Relaxed surfaces of HfTi2C (Cmmm)

Miller indices refer to the conventional cell with roughly a = 4.6 Å, b = 8.8 Å, c = 3.1 Å. A slab's termination, or an adsorbate's site, needn't be the most stable one. Unless it was free, the lattice is the bulk crystal's, which may come from another functional.

A (130) slab (8 C, 8 Hf and 16 Ti atoms), relaxed in r2SCAN:
32
Lattice="3.0888 0 0 0 16.389 0 0 0 24.8699" pbc="T T F"
Ti 1.544 0.982 8.649
Ti 1.544 14.55 8.702
Ti 1.544 6.545 8.761
Ti 1.544 9.275 8.858
Hf 0 3.838 8.958
Hf 0 11.917 9.034
C 0 1.711 9.708
C 0 5.873 9.944
C 0 14 9.947
Hf 0 16.071 10.975
Ti 1.544 2.327 11.149
Hf 0 7.875 11.115
Ti 1.544 5.156 11.183
Ti 1.544 13.329 11.212
Ti 1.544 10.544 11.318
C 0 1.553 12.416
C 0 9.769 12.454
Ti 1.544 0.777 13.552
Ti 1.544 6.165 13.687
Ti 1.544 8.994 13.721
Ti 1.544 14.381 13.658
Hf 0 3.446 13.755
Hf 0 11.64 13.895
C 0 5.448 14.926
C 0 13.711 14.923
C 0 9.61 15.162
Hf 0 15.794 15.836
Hf 0 7.484 15.911
Ti 1.544 2.046 16.012
Ti 1.544 4.776 16.109
Ti 1.544 10.339 16.221
Ti 1.544 13.16 16.168

A (130) slab with H added as an adsorbate (16 C, 1 H, 16 Hf and 32 Ti atoms), relaxed in r2SCAN with the first 34 atoms held:
65
Lattice="6.1776 0 0 0 16.389 0 0 0 24.8699" pbc="T T F"
Ti 1.544 0.982 7.399
Ti 4.633 0.982 7.399
Ti 1.544 6.545 7.511
Ti 4.633 6.545 7.511
Ti 1.544 14.55 7.452
Ti 4.633 14.55 7.452
Ti 1.544 9.275 7.608
Ti 4.633 9.275 7.608
Hf 0 3.838 7.708
Hf 3.089 3.838 7.708
Hf 0 11.917 7.784
Hf 3.089 11.917 7.784
C 0 1.711 8.458
C 3.089 1.711 8.458
C 0 5.873 8.694
C 3.089 5.873 8.694
C 0 14 8.697
C 3.089 14 8.697
Hf 0 16.071 9.725
Hf 3.089 16.071 9.725
Ti 1.544 2.327 9.899
Ti 4.633 2.327 9.899
Ti 1.544 5.156 9.933
Ti 4.633 5.156 9.933
Hf 0 7.875 9.865
Hf 3.089 7.875 9.865
Ti 1.544 13.329 9.962
Ti 4.633 13.329 9.962
Ti 1.544 10.544 10.068
Ti 4.633 10.544 10.068
C 0 1.553 11.166
C 3.089 1.553 11.166
C 0 9.769 11.204
C 3.089 9.769 11.204
Ti 1.539 0.779 12.302
Ti 4.638 0.779 12.302
Ti 1.545 6.161 12.437
Ti 4.633 6.161 12.437
Ti 1.541 14.382 12.409
Ti 4.637 14.382 12.409
Hf 3.089 3.439 12.511
Hf 0 3.453 12.489
Ti 1.544 8.994 12.471
Ti 4.633 8.994 12.471
Hf 0 11.637 12.647
Hf 3.089 11.639 12.649
C 0 5.447 13.671
C 3.089 5.445 13.678
C 0 13.711 13.676
C 3.089 13.716 13.678
C 0 9.605 13.914
C 3.089 9.607 13.913
Hf 3.089 15.813 14.549
Hf 0 15.82 14.601
Hf 0 7.476 14.66
Hf 3.089 7.481 14.656
Ti 1.495 2.037 14.781
Ti 4.683 2.037 14.781
Ti 1.542 4.76 14.851
Ti 4.635 4.76 14.851
Ti 1.541 13.162 14.916
Ti 4.637 13.162 14.916
Ti 1.545 10.337 14.971
Ti 4.633 10.337 14.971
H 0 1.213 15.748

A (130) slab with H added as an adsorbate (16 C, 1 H, 16 Hf and 32 Ti atoms), relaxed in r2SCAN with the first 34 atoms held:
65
Lattice="6.1776 0 0 0 16.389 0 0 0 24.8699" pbc="T T F"
Ti 1.544 0.982 7.399
Ti 4.633 0.982 7.399
Ti 1.544 6.545 7.511
Ti 4.633 6.545 7.511
Ti 1.544 14.55 7.452
Ti 4.633 14.55 7.452
Ti 1.544 9.275 7.608
Ti 4.633 9.275 7.608
Hf 0 3.838 7.708
Hf 3.089 3.838 7.708
Hf 0 11.917 7.784
Hf 3.089 11.917 7.784
C 0 1.711 8.458
C 3.089 1.711 8.458
C 0 5.873 8.694
C 3.089 5.873 8.694
C 0 14 8.697
C 3.089 14 8.697
Hf 0 16.071 9.725
Hf 3.089 16.071 9.725
Ti 1.544 2.327 9.899
Ti 4.633 2.327 9.899
Ti 1.544 5.156 9.933
Ti 4.633 5.156 9.933
Hf 0 7.875 9.865
Hf 3.089 7.875 9.865
Ti 1.544 13.329 9.962
Ti 4.633 13.329 9.962
Ti 1.544 10.544 10.068
Ti 4.633 10.544 10.068
C 0 1.553 11.166
C 3.089 1.553 11.166
C 0 9.769 11.204
C 3.089 9.769 11.204
Ti 1.544 0.775 12.301
Ti 4.633 0.786 12.303
Ti 1.544 6.16 12.434
Ti 4.633 6.16 12.433
Ti 1.544 14.376 12.418
Ti 4.633 14.393 12.426
Hf 0.001 3.445 12.502
Hf 3.088 3.445 12.502
Ti 1.544 8.988 12.469
Ti 4.633 8.99 12.47
Hf 0.005 11.634 12.658
Hf 3.084 11.634 12.658
C 3.09 5.444 13.667
C 6.176 5.444 13.667
C 3.095 13.707 13.694
C 6.171 13.707 13.694
C 3.092 9.592 13.909
C 6.175 9.592 13.909
Hf 0.01 15.792 14.595
Hf 3.079 15.792 14.595
Ti 1.544 2.065 14.736
Hf 0 7.469 14.659
Hf 3.088 7.469 14.659
Ti 4.633 2.046 14.778
Ti 1.544 4.775 14.857
Ti 4.633 4.774 14.858
Ti 1.544 13.127 14.912
Ti 4.633 13.132 14.919
Ti 1.544 10.302 14.976
Ti 4.633 10.326 14.968
H 1.544 14.921 15.757

A (130) slab with H added as an adsorbate (16 C, 1 H, 16 Hf and 32 Ti atoms), relaxed in r2SCAN with the first 34 atoms held:
65
Lattice="6.1776 0 0 0 16.389 0 0 0 24.8699" pbc="T T F"
Ti 1.544 0.982 7.399
Ti 4.633 0.982 7.399
Ti 1.544 6.545 7.511
Ti 4.633 6.545 7.511
Ti 1.544 14.55 7.452
Ti 4.633 14.55 7.452
Ti 1.544 9.275 7.608
Ti 4.633 9.275 7.608
Hf 0 3.838 7.708
Hf 3.089 3.838 7.708
Hf 0 11.917 7.784
Hf 3.089 11.917 7.784
C 0 1.711 8.458
C 3.089 1.711 8.458
C 0 5.873 8.694
C 3.089 5.873 8.694
C 0 14 8.697
C 3.089 14 8.697
Hf 0 16.071 9.725
Hf 3.089 16.071 9.725
Ti 1.544 2.327 9.899
Ti 4.633 2.327 9.899
Ti 1.544 5.156 9.933
Ti 4.633 5.156 9.933
Hf 0 7.875 9.865
Hf 3.089 7.875 9.865
Ti 1.544 13.329 9.962
Ti 4.633 13.329 9.962
Ti 1.544 10.544 10.068
Ti 4.633 10.544 10.068
C 0 1.553 11.166
C 3.089 1.553 11.166
C 0 9.769 11.204
C 3.089 9.769 11.204
Ti 1.542 0.78 12.3
Ti 4.636 0.78 12.3
Ti 1.546 6.158 12.439
Ti 4.631 6.158 12.439
Ti 1.564 14.381 12.417
Ti 4.613 14.381 12.417
Hf 0 3.446 12.501
Hf 3.089 3.438 12.517
Ti 1.545 8.99 12.469
Ti 4.632 8.99 12.469
Hf 0 11.628 12.645
Hf 3.089 11.639 12.66
C 0 13.696 13.586
C 0 5.444 13.67
C 3.089 5.443 13.682
C 3.089 13.701 13.725
C 0 9.593 13.908
C 3.089 9.607 13.92
Hf 0 15.717 14.638
Hf 3.089 15.819 14.554
Hf 0 7.474 14.661
Hf 3.089 7.478 14.66
Ti 1.524 2.039 14.76
Ti 4.654 2.039 14.76
Ti 1.537 4.771 14.861
Ti 4.64 4.771 14.861
Ti 1.479 13.172 14.933
Ti 4.699 13.172 14.933
Ti 1.534 10.335 14.965
Ti 4.643 10.335 14.965
H 0 14.1 15.992

A (132) slab (16 C, 16 Hf and 32 Ti atoms), relaxed in r2SCAN:
64
Lattice="8.1945 0 0 -0.7765 11.6437 0 0 0 25.4729" pbc="T T F"
Ti 4.891 10.557 8.113
Hf 3.767 2.452 8.3
Ti 2.29 5.122 8.269
Ti 4.98 5.05 8.289
Ti 2.123 10.92 8.26
Hf 3.506 8.052 8.358
C 4.557 0.494 8.583
C 5.78 3.255 8.818
C 5.581 8.812 8.787
Ti 6.382 1.325 9.434
Ti 1.139 1.231 9.497
Hf 7.737 4.213 9.463
Ti 0.828 7.066 9.516
Hf 7.408 10.013 9.519
Ti 6.22 7.045 9.585
C 1.518 5.232 10.124
C 1.191 11.065 10.065
Hf 3.867 0.514 10.783
Ti 2.28 3.385 10.793
Ti 5.068 3.379 10.846
Hf 3.495 6.296 10.76
Ti 4.739 9.144 10.81
Ti 1.95 9.209 10.784
C 5.824 1.515 11.421
C 5.471 7.327 11.475
Hf 7.8 2.528 12.044
Ti 0.789 5.413 12.065
Ti 6.21 5.481 12.092
Hf 7.461 8.365 12.069
Ti 0.44 11.23 12.057
Ti 5.84 11.321 12.072
C 1.53 3.585 12.74
C 1.208 9.417 12.733
Ti 5.093 1.682 13.401
Ti 2.298 1.773 13.416
Hf 3.471 4.638 13.404
Ti 4.723 7.522 13.381
Ti 1.949 7.589 13.408
Hf 3.133 10.475 13.429
C 5.461 5.675 13.997
C 5.109 11.487 14.052
Ti 5.865 9.624 14.627
Hf 7.842 0.845 14.69
Ti 0.788 3.793 14.689
Ti 6.193 3.859 14.662
Hf 7.438 6.706 14.713
Ti 0.458 9.617 14.68
C 1.22 7.771 15.349
C 1.548 1.937 15.408
Ti 4.713 5.957 15.888
Ti 5.327 0.033 16.039
Ti 2.376 0.128 15.976
Hf 3.525 2.989 15.954
Ti 1.91 5.936 15.957
Hf 3.196 8.789 16.01
C 5.352 4.19 16.686
C 5.153 9.747 16.655
C 7.152 0.864 16.89
Hf 7.427 4.95 17.115
Ti 0.616 2.082 17.213
Ti 0.448 7.881 17.204
Ti 5.953 7.952 17.184
Hf 7.166 10.551 17.173
Ti 6.042 2.445 17.36

A (111) slab (12 C, 12 Hf and 24 Ti atoms), relaxed in r2SCAN:
48
Lattice="5.8348 0 0 -1.0898 8.6892 0 0 0 29.7821" pbc="T T F"
Ti 3.544 6.528 8.399
Ti 0.891 2.232 8.49
Hf 3.729 3.335 8.815
Hf 0.582 7.973 8.798
Ti 1.359 5.041 8.949
Ti 4.667 0.325 9.202
C -0.101 3.788 9.359
C 3.16 5.229 9.936
C 0.724 0.88 9.983
Ti 5.067 5.464 10.695
Ti 2.647 1.25 10.83
Hf 2.209 6.976 11.143
Hf -0.278 2.526 11.217
Ti 2.806 3.94 11.585
Ti -0.567 8.218 11.601
C 4.72 4.3 12.4
C 1.275 8.63 12.457
Ti 4.264 0.315 13.265
Ti 0.749 4.688 13.272
Hf 1.446 1.671 13.661
Hf 3.828 6.018 13.652
Ti 4.459 2.995 14.049
Ti 1.045 7.342 14.072
C 0.507 3.394 14.881
C 2.924 7.734 14.902
Ti 2.386 3.787 15.71
Ti 4.807 8.133 15.734
Hf 3.075 0.768 16.121
Hf -0.396 5.11 16.13
Ti 0.257 2.124 16.517
Ti 2.683 6.44 16.51
C 2.156 2.499 17.325
C 4.546 6.828 17.382
Ti 3.999 2.91 18.181
Ti 0.625 7.188 18.197
Hf 1.222 4.152 18.639
Hf 3.709 8.602 18.565
Ti 1.874 1.189 18.952
Ti 4.199 5.664 19.088
C 3.797 1.559 19.799
C 0.272 5.899 19.846
C 3.532 7.34 20.423
Ti -0.146 2.114 20.58
Ti 2.072 6.087 20.833
Hf 2.849 3.156 20.984
Hf -0.298 7.794 20.968
Ti 3.63 0.207 21.292
Ti -0.113 4.6 21.383

A (120) slab (7 C, 7 Hf and 14 Ti atoms), relaxed in r2SCAN with the first 9 atoms held:
28
Lattice="3.0888 0 0 0 12.7274 0 0 0 25.5569" pbc="T T F"
Ti 1.544 4.054 11.138
C 0 0.338 11.702
Hf 0 6.701 11.702
Ti 1.544 9.349 12.266
Ti 1.544 12.093 12.727
Hf 0 2.013 13.291
C 0 8.377 13.291
Ti 1.544 4.66 13.855
Ti 1.544 7.405 14.316
Ti 1.544 10.64 7.56
Ti 1.544 0.561 8.047
C 0 9.655 8.458
Hf 0 3.143 8.74
Ti 1.544 5.866 9.083
Ti 1.544 8.732 9.565
C 0 5.006 10.076
Hf 0 11.418 10.059
Ti 1.544 1.308 10.654
C 0 3.704 14.908
Hf 0 9.97 15.012
Ti 1.544 12.723 15.354
Ti 1.544 2.752 15.914
C 0 7.735 15.881
Hf 0 5.507 16.276
C 0 11.784 16.432
Ti 1.544 8.24 17.057
Ti 1.544 11.028 17.582
Hf 0 0.84 17.729

A (021) slab (6 C, 6 Hf and 12 Ti atoms), relaxed in r2SCAN:
24
Lattice="4.6177 0 0 2.3088 5.3586 0 0 0 28.5158" pbc="T T F"
Ti 4.618 3.769 7.579
C 4.618 1.838 7.895
Hf 2.309 1.938 8.079
Ti 2.309 5.144 8.449
Ti 4.618 2.068 10.073
Hf 2.309 0.029 10.457
C 4.618 0.031 10.495
Ti 2.309 3.332 10.919
Ti 4.618 0.272 12.56
C 2.309 3.595 13.004
Hf 4.618 3.602 12.992
Ti 2.309 1.555 13.44
Ti 2.309 3.856 15.075
C 2.309 1.815 15.512
Hf 4.618 1.809 15.524
Ti 4.618 5.138 15.956
Ti 2.309 2.078 17.597
C 2.309 0.021 18.02
Hf 4.618 0.022 18.059
Ti 4.618 3.343 18.442
Ti 2.309 0.267 20.067
Hf 2.309 3.472 20.436
C 4.618 3.572 20.621
Ti 4.618 1.641 20.937

A (041) slab (7 C, 7 Hf and 14 Ti atoms), relaxed in r2SCAN:
28
Lattice="4.6177 0 0 2.3088 7.572 0 0 0 26.2355" pbc="T T F"
Ti 4.618 0.5 7.596
C 4.618 2.591 7.668
Hf 2.309 2.669 7.954
Ti 4.618 4.57 8.027
Ti 2.309 5.48 9.327
C 2.309 7.57 9.513
Hf 2.309 0.07 9.568
Ti 4.618 2.11 9.829
Ti 2.309 2.975 11.074
Hf 4.618 5.068 11.322
C 2.309 5.066 11.353
Ti 2.309 7.142 11.584
Ti 2.309 0.467 12.856
C 2.309 2.544 13.118
Hf 4.618 2.544 13.118
Ti 2.309 4.622 13.379
Ti 4.618 5.518 14.651
C 2.309 0.023 14.883
Hf 4.618 0.021 14.913
Ti 2.309 2.114 15.161
Ti 4.618 2.978 16.406
Hf 2.309 5.018 16.668
C 4.618 5.091 16.723
Ti 4.618 7.181 16.909
Ti 4.618 0.519 18.208
Hf 2.309 2.42 18.281
C 4.618 2.498 18.568
Ti 4.618 4.589 18.639

A (150) slab (7 C, 7 Hf and 14 Ti atoms), relaxed in r2SCAN with the first 10 atoms held:
28
Lattice="3.0888 0 0 0 12.3467 0 0 0 26.1465" pbc="T T F"
Ti 1.544 3.265 11.092
Hf 0 0.606 11.594
Ti 1.544 10.293 12.096
C 0 2.765 12.413
Ti 1.544 7.583 12.73
Hf 0 4.923 13.232
Ti 1.544 2.264 13.734
C 0 7.082 14.051
Ti 1.544 11.9 14.368
Hf 0 9.241 14.869
Ti 1.544 7.276 8.044
Hf 0 4.257 8.625
Ti 1.544 1.459 8.891
C 0 6.492 9.068
Ti 1.544 11.057 9.413
C 0 2.332 9.809
Hf 0 8.535 10.213
Ti 1.544 5.971 10.476
C 0 10.778 10.728
Ti 1.544 6.602 15.395
C 0 11.411 15.734
Ti 1.544 3.902 15.94
Hf 0 1.3 16.293
Ti 1.544 11.001 17.01
C 0 3.393 17.337
Ti 1.544 8.26 17.529
Hf 0 5.628 17.857
Ti 1.544 2.764 18.431

A (350) slab (18 C, 18 Hf and 36 Ti atoms), relaxed in r2SCAN:
72
Lattice="3.0888 0 0 0 34.976 0 0 0 25.4058" pbc="T T F"
Ti 1.544 32.637 7.729
Ti 1.544 15.259 7.804
Ti 1.544 0.272 8.4
Hf 0 7.688 8.366
Hf 0 25.142 8.36
C 0 14.184 8.588
Ti 1.544 17.834 8.59
C 0 31.617 8.574
Ti 1.544 10.227 8.821
Ti 1.544 27.672 8.804
Hf 0 2.899 9.428
Hf 0 20.376 9.437
C 0 0.637 9.647
Ti 1.544 13.126 9.564
Ti 1.544 30.576 9.571
C 0 9.332 9.826
C 0 26.79 9.821
Ti 1.544 5.605 10.02
Ti 1.544 23.052 10.017
Hf 0 33.3 10.305
Hf 0 15.78 10.37
Ti 1.544 8.299 10.814
Ti 1.544 25.756 10.807
C 0 4.563 10.949
C 0 22.045 10.962
Ti 1.544 0.825 11.179
Ti 1.544 18.332 11.229
Hf 0 10.959 11.444
Hf 0 28.421 11.442
Ti 1.544 3.531 11.927
Ti 1.544 20.998 11.942
C 0 17.254 12.188
C 0 34.712 12.215
Ti 1.544 13.52 12.347
Ti 1.544 30.97 12.314
Hf 0 6.096 12.703
Hf 0 23.584 12.703
Ti 1.544 16.199 13.092
Ti 1.544 33.649 13.059
C 0 12.457 13.19
C 0 29.914 13.218
Ti 1.544 8.662 13.479
Ti 1.544 26.17 13.464
Hf 0 1.233 13.961
Hf 0 18.748 13.963
Ti 1.544 11.367 14.226
Ti 1.544 28.837 14.177
C 0 25.124 14.444
C 0 7.63 14.457
Ti 1.544 3.894 14.591
Ti 1.544 21.413 14.599
Hf 0 31.389 15.035
Hf 0 13.869 15.101
Ti 1.544 6.588 15.386
Ti 1.544 24.117 15.389
C 0 2.861 15.58
C 0 20.379 15.585
C 0 11.556 15.759
Ti 1.544 16.593 15.835
Ti 1.544 34.043 15.842
Hf 0 9.294 15.978
Hf 0 26.793 15.969
Ti 1.544 1.966 16.585
Ti 1.544 19.497 16.602
C 0 15.551 16.832
Ti 1.544 29.334 16.816
C 0 32.985 16.818
Hf 0 4.505 17.04
Ti 1.544 11.92 17.006
Hf 0 22.027 17.046
Ti 1.544 31.91 17.602
Ti 1.544 14.531 17.677

A (350) slab (9 C, 9 Hf and 18 Ti atoms), relaxed in r2SCAN with the first 14 atoms held:
36
Lattice="3.0888 0 0 0 17.488 0 0 0 25.7601" pbc="T T F"
Hf 0 3.048 10.969
Ti 1.544 13.138 11.323
C 0 9.386 11.547
Ti 1.544 5.633 11.771
Hf 0 15.723 12.125
Ti 1.544 8.325 12.479
C 0 4.572 12.703
Ti 1.544 0.82 12.927
Hf 0 10.91 13.281
Ti 1.544 3.511 13.635
C 0 17.247 13.859
Ti 1.544 13.495 14.083
Hf 0 6.096 14.437
Ti 1.544 16.186 14.791
Hf 0 17.3 7.802
Ti 1.544 2.314 8.232
Hf 0 12.656 8.886
Ti 1.544 4.997 8.992
C 0 1.444 9.291
Ti 1.544 15.183 9.399
Hf 0 7.693 10.021
Ti 1.544 0.381 10.249
C 0 5.414 10.196
C 0 14.21 10.399
Ti 1.544 10.429 10.61
C 0 12.451 15.051
Ti 1.544 8.702 15.21
Hf 0 1.248 15.637
Ti 1.544 11.502 15.96
C 0 7.693 16.235
Ti 1.544 3.845 16.391
Hf 0 14.186 16.551
Ti 1.544 6.604 16.963
C 0 2.829 17.41
Ti 1.544 16.651 17.489
Ti 1.544 1.761 18.198

A (170) slab (9 C, 9 Hf and 18 Ti atoms), relaxed in r2SCAN with the first 15 atoms held:
36
Lattice="3.0888 0 0 0 16.7445 0 0 0 26.1793" pbc="T T F"
Ti 1.544 12.595 11.123
C 0 7.769 11.278
Ti 1.544 2.943 11.434
Hf 0 9.997 11.882
Ti 1.544 0.308 12.33
C 0 12.226 12.486
Ti 1.544 7.4 12.642
Hf 0 14.454 13.09
Ti 1.544 4.765 13.538
C 0 16.683 13.693
Ti 1.544 11.857 13.849
Hf 0 2.167 14.297
Ti 1.544 9.222 14.745
C 0 4.395 14.901
Ti 1.544 16.313 15.057
Ti 1.544 16.034 7.681
Hf 0 13.315 8.569
Ti 1.544 3.785 8.824
C 0 15.599 8.862
Ti 1.544 10.716 9.173
Hf 0 1.056 9.623
Ti 1.544 8.048 9.945
C 0 3.333 10.009
Ti 1.544 15.236 10.293
Hf 0 5.488 10.882
Hf 0 6.685 15.262
Ti 1.544 13.636 15.929
C 0 0.606 16.248
C 0 8.823 16.171
Ti 1.544 4.232 16.258
Hf 0 11.088 16.568
Ti 1.544 1.587 17.053
Ti 1.544 8.301 17.334
C 0 13.277 17.36
Hf 0 15.544 17.609
Ti 1.544 12.759 18.526
